Relaxed surfaces of Cu4S3 (R-3m)

Miller indices refer to the conventional cell with roughly a = 3.8 Å, c = 51.7 Å. A slab's termination, or an adsorbate's site, needn't be the most stable one. Unless it was free, the lattice is the bulk crystal's, which may come from another functional.

A (0001) slab (8 Cu and 6 S atoms), relaxed in PBEsol with the first 5 atoms held:
14
Lattice="3.7633 0 0 -1.8816 3.2591 0 0 0 29.82" pbc="T T F"
Cu 0 0 12.119
Cu 0 2.173 14.001
S 0 0 14.394
Cu 0 0 16.68
S 1.882 1.086 17.319
S 1.882 1.086 7.539
Cu 0 0 7.685
Cu 0 2.173 8.916
Cu 1.882 1.086 10.318
S 0 2.173 11.157
S 1.882 1.086 19.423
Cu 0 2.173 20.197
Cu 0 0 22.226
S 0 2.173 22.458

A (0001) slab (8 Cu and 6 S atoms), relaxed in PBEsol with the first 4 atoms held:
14
Lattice="3.7633 0 0 -1.8816 3.2591 0 0 0 30.2162" pbc="T T F"
Cu 0 2.173 13.412
S 0 0 14.052
S 0 0 16.165
Cu 1.882 1.086 16.804
S 1.882 1.086 7.507
Cu 0 0 7.684
Cu 0 2.173 8.905
Cu 1.882 1.086 10.686
S 0 2.173 11.13
S 1.882 1.086 19.086
Cu 0 2.173 19.531
Cu 1.882 1.086 21.311
Cu 0 0 22.532
S 0 2.173 22.709

A (01-18) slab (32 Cu and 24 S atoms), relaxed in PBEsol with the first 22 atoms held:
56
Lattice="3.7633 0 0 0 19.5947 0 0 0 26.2668" pbc="T T F"
Cu 0 18.126 10.857
S 0 13.526 11.005
Cu 1.882 1.941 11.332
S 1.882 16.871 11.448
S 0 0.636 11.898
Cu 0 15.565 12.014
S 1.882 3.98 12.341
Cu 1.882 18.976 12.489
S 0 7.084 12.665
Cu 1.882 10.032 12.912
Cu 0 3.146 13.141
Cu 0 12.915 13.126
Cu 1.882 6.029 13.355
S 0 8.977 13.602
Cu 1.882 16.68 13.778
S 1.882 12.081 13.926
Cu 0 0.496 14.253
S 0 15.425 14.369
S 1.882 18.785 14.819
Cu 1.882 14.12 14.935
S 0 2.535 15.262
Cu 0 17.53 15.41
S 0 11.519 7.589
S 1.882 15.04 7.885
Cu 0 13.867 7.962
Cu 1.882 12.374 8.14
S 0 18.204 8.479
Cu 1.882 19.394 8.49
S 1.882 2.03 8.809
Cu 1.882 16.909 9.058
Cu 0 3.269 9.323
S 0 5.458 9.262
Cu 0 0.855 9.631
S 1.882 8.47 9.853
Cu 0 11.391 9.87
Cu 1.882 14.231 9.994
Cu 1.882 4.875 10.268
Cu 0 7.387 10.434
S 1.882 10.352 10.71
S 1.882 5.709 15.557
Cu 0 8.674 15.833
Cu 1.882 11.186 15.999
Cu 1.882 1.83 16.272
Cu 0 4.67 16.396
S 1.882 7.591 16.414
Cu 0 15.206 16.636
Cu 0 12.792 16.944
S 0 10.603 17.004
Cu 1.882 18.747 17.208
S 1.882 14.031 17.458
Cu 1.882 16.262 17.776
S 0 17.452 17.788
Cu 1.882 3.687 18.127
Cu 0 2.194 18.305
S 1.882 1.021 18.382
S 0 4.542 18.678

A (11-20) slab (48 Cu and 36 S atoms), relaxed in PBEsol with the first 28 atoms held:
84
Lattice="6.5182 0 0 2.1727 17.5619 0 0 0 23.5482" pbc="T T F"
S 6.518 1.056 10.833
Cu 4.345 1.696 10.833
S 4.345 3.982 10.833
Cu 2.173 4.374 10.833
Cu 4.345 6.256 10.833
S 2.173 7.175 10.833
Cu 6.518 8.038 10.833
Cu 2.173 9.524 10.833
S 6.518 10.387 10.833
Cu 4.345 11.306 10.833
Cu 6.518 13.188 10.833
S 4.345 13.58 10.833
Cu 4.345 15.866 10.833
S 2.173 16.505 10.833
S 3.259 1.056 12.715
Cu 1.086 1.696 12.715
S 1.086 3.982 12.715
Cu 5.432 4.374 12.715
Cu 1.086 6.256 12.715
S 5.432 7.175 12.715
Cu 3.259 8.038 12.715
Cu 5.432 9.524 12.715
S 3.259 10.387 12.715
Cu 7.605 11.306 12.715
Cu 3.259 13.188 12.715
S 7.605 13.58 12.715
Cu 7.605 15.866 12.715
S 5.432 16.505 12.715
S 4.518 4.04 6.655
S 2.304 7.454 6.704
S 6.387 10.108 6.704
S 4.173 13.522 6.655
S 6.563 1.033 7.118
S 2.128 16.529 7.118
Cu 6.735 7.926 7.405
Cu 1.956 9.636 7.405
Cu 3.931 6.035 7.498
Cu 4.76 11.527 7.498
Cu 4.628 2.013 7.589
Cu 4.063 15.549 7.589
Cu 2.744 3.744 7.884
Cu 5.947 13.818 7.884
Cu 1.44 5.899 7.995
Cu 7.251 11.663 7.995
Cu 5.19 4.256 8.796
Cu 3.5 13.306 8.796
Cu 1.106 1.773 8.935
S 5.367 7.17 8.935
Cu 3.207 8.013 8.862
Cu 5.484 9.549 8.862
S 3.324 10.392 8.935
Cu 7.585 15.788 8.935
S 3.233 1.07 8.994
S 0.915 4.056 9.049
S 7.776 13.506 9.049
S 5.458 16.492 8.994
S 4.174 4.056 14.499
S 4.517 13.506 14.499
S 6.492 1.07 14.554
Cu 4.365 1.773 14.613
S 2.108 7.17 14.613
S 6.583 10.392 14.613
Cu 4.326 15.788 14.613
S 2.199 16.492 14.554
Cu 6.466 8.013 14.686
Cu 2.225 9.549 14.686
Cu 1.931 4.256 14.752
Cu 6.76 13.306 14.752
Cu 4.699 5.899 15.553
Cu 3.992 11.663 15.553
Cu 6.003 3.744 15.664
Cu 2.688 13.818 15.664
Cu 1.369 2.013 15.959
Cu 7.322 15.549 15.959
Cu 7.19 6.035 16.05
Cu 3.476 7.926 16.143
Cu 5.215 9.636 16.143
Cu 1.501 11.527 16.05
S 3.304 1.033 16.43
S 5.387 16.529 16.43
S 5.563 7.454 16.845
S 3.127 10.108 16.845
S 1.259 4.04 16.894
S 7.432 13.522 16.894

A (0 1 -1 11) slab (32 Cu and 24 S atoms), relaxed in PBEsol with the first 26 atoms held:
56
Lattice="3.7633 0 0 1.8816 21.242 0 0 0 27.5004" pbc="T T F"
Cu 1.882 20.554 11.536
Cu 1.882 5.402 11.738
S 1.882 9.368 11.809
S 3.763 19.229 11.949
Cu 3.763 8.228 12.347
Cu 1.882 17.858 12.33
Cu 1.882 2.624 12.476
Cu 3.763 12.255 12.459
S 3.763 1.253 12.857
S 1.882 11.115 12.997
Cu 1.882 15.08 13.067
Cu 3.763 21.171 13.27
S 3.763 14.144 13.745
S 1.882 4.505 13.756
Cu 3.763 18.72 14.23
Cu 3.763 3.569 14.433
S 3.763 7.534 14.503
S 1.882 17.396 14.643
Cu 1.882 6.394 15.041
Cu 3.763 16.025 15.024
Cu 3.763 0.791 15.171
Cu 1.882 10.421 15.153
S 3.763 20.662 15.552
S 3.763 9.281 15.692
Cu 3.763 13.247 15.762
Cu 1.882 19.337 15.964
S 1.882 14.572 7.568
S 3.763 17.862 8.239
Cu 1.882 16.677 8.265
Cu 3.763 14.127 8.52
S 1.882 20.96 9.2
Cu 1.882 0.897 9.329
Cu 3.763 19.63 9.515
S 1.882 3.054 9.901
Cu 1.882 13.679 9.935
Cu 3.763 16.522 10.025
S 3.763 12.592 10.256
Cu 3.763 4.194 10.517
Cu 3.763 1.761 10.645
S 3.763 6.338 11.028
S 1.882 15.992 11.082
S 3.763 2.657 16.419
S 1.882 12.311 16.472
Cu 1.882 16.888 16.856
Cu 1.882 14.455 16.983
S 1.882 6.058 17.244
Cu 1.882 2.127 17.476
Cu 3.763 4.97 17.565
S 3.763 15.595 17.6
Cu 3.763 20.262 17.985
Cu 3.763 17.752 18.172
S 1.882 18.932 18.3
Cu 1.882 4.522 18.981
Cu 3.763 1.972 19.235
S 1.882 0.787 19.261
S 3.763 4.077 19.933
